Relaxed structures: In0.1875Al0.8125As/Al0.6875Ga0.3125Sb on AlAs0.4375Sb0.5625(001)

Each layer is strained to the substrate's lattice, and an alloy is one quasirandom cell.

Bulk Al0.6875Ga0.3125Sb, strained in its (001) plane (11 Al, 5 Ga and 16 Sb atoms), relaxed in r2SCAN+rVV10:
32
Lattice="8.4089 0 0 0 8.4089 0 0 0 12.6761" pbc="T T T"
Al 4.208 4.206 0.783
Al 8.406 4.207 0.777
Ga 4.207 8.406 0.778
Al 8.406 8.407 0.775
Sb 2.11 0 2.362
Sb 2.102 4.204 2.368
Sb 6.307 4.206 2.372
Sb 6.298 8.407 2.366
Al 2.108 2.103 3.961
Al 6.302 2.103 3.962
Al 2.108 6.306 3.961
Al 6.301 6.306 3.961
Sb 8.407 6.309 5.547
Sb 0 2.101 5.551
Sb 4.205 2.109 5.565
Sb 4.206 6.3 5.561
Ga 4.208 4.208 7.146
Al 8.408 4.208 7.14
Al 4.206 8.406 7.148
Al 8.407 8.406 7.144
Sb 6.306 0 8.736
Sb 2.111 4.211 8.72
Sb 6.299 4.205 8.73
Sb 2.102 8.402 8.726
Al 2.107 2.101 10.299
Ga 6.3 2.102 10.301
Ga 2.108 6.307 10.297
Ga 6.301 6.307 10.299
Sb 4.211 2.096 11.883
Sb 8.402 2.104 11.868
Sb -0.001 6.305 11.859
Sb 4.205 6.312 11.872

A superlattice of the two layers (38 Al, 24 As, 6 Ga, 4 In and 24 Sb atoms), relaxed in r2SCAN:
96
Lattice="8.4089 0 0 0 8.4089 0 0 0 35.6025" pbc="T T T"
In 0 0.001 0.692
Al 4.203 0.001 0.681
Al 0 4.203 0.715
Al 4.203 4.204 0.67
As 2.215 0.001 2.136
As 6.193 0 2.135
As 2.127 4.204 2.06
As 6.281 4.204 2.058
Al 2.153 2.115 3.439
Al 6.254 2.115 3.438
Al 2.153 6.294 3.438
Al 6.255 6.294 3.438
As 8.408 2.101 4.664
As 8.408 6.308 4.664
As 4.204 2.113 4.87
As 4.204 6.296 4.87
Al 4.204 0 6.24
In 8.408 0 6.231
Al 4.204 4.205 6.231
In 8.408 4.205 6.228
As 2.2 0 7.701
As 6.207 0 7.702
As 2.213 4.205 7.677
As 6.194 4.205 7.677
Al 2.151 2.117 9.023
Al 6.256 2.117 9.023
Al 2.151 6.293 9.023
Al 6.256 6.293 9.023
As 8.408 2.199 10.278
As 8.408 6.21 10.278
As 4.204 2.102 10.44
As 4.204 6.307 10.44
In 8.408 0 11.74
Al 8.408 4.205 11.732
Al 4.204 0 11.792
Al 4.204 4.205 11.786
As 2.091 4.205 13.12
As 6.316 4.205 13.121
As 2.188 0 13.211
As 6.219 0 13.211
Al 2.113 2.12 14.502
Al 6.295 2.12 14.502
Al 2.113 6.29 14.502
Al 6.295 6.29 14.503
As 0 2.105 15.834
As 0 6.305 15.835
As 4.203 2.12 15.86
As 4.204 6.289 15.861
Al 0 0.001 17.187
Ga 4.203 0 17.216
Al 0 4.204 17.196
Al 4.203 4.204 17.227
Sb 2.1 0.001 18.789
Sb 6.308 0.002 18.787
Sb 2.094 4.205 18.799
Sb 6.314 4.203 18.797
Al 2.106 2.104 20.385
Al 6.304 2.104 20.384
Al 2.105 6.306 20.383
Al 6.304 6.306 20.377
Sb 0 2.099 21.974
Sb 4.205 2.11 21.984
Sb 4.208 6.303 21.977
Sb 8.406 6.311 21.967
Al 0.001 4.208 23.559
Ga 4.213 4.211 23.568
Al 4.207 8.407 23.565
Al 8.407 8.406 23.563
Sb 2.112 4.209 25.143
Sb 2.101 8.403 25.144
Sb 6.308 0.001 25.155
Sb 6.304 4.205 25.154
Al 2.107 2.098 26.724
Ga 6.302 2.099 26.727
Ga 2.107 6.309 26.72
Ga 6.304 6.31 26.723
Sb 4.211 2.084 28.308
Sb 8.404 2.104 28.3
Sb 0.001 6.305 28.289
Sb 4.205 6.317 28.295
Al 4.209 4.204 29.865
Al 8.406 4.207 29.888
Ga 4.212 8.4 29.897
Al 8.408 8.407 29.885
Sb 2.118 4.204 31.458
Sb 6.292 4.208 31.465
Sb 2.107 8.408 31.478
Sb 6.307 8.405 31.485
Al 2.122 2.113 33.063
Al 6.288 2.113 33.065
Al 2.122 6.295 33.064
Al 6.288 6.295 33.071
Sb 0.001 2.194 34.617
Sb 0.002 6.214 34.62
Sb 4.204 2.099 34.681
Sb 4.203 6.31 34.684
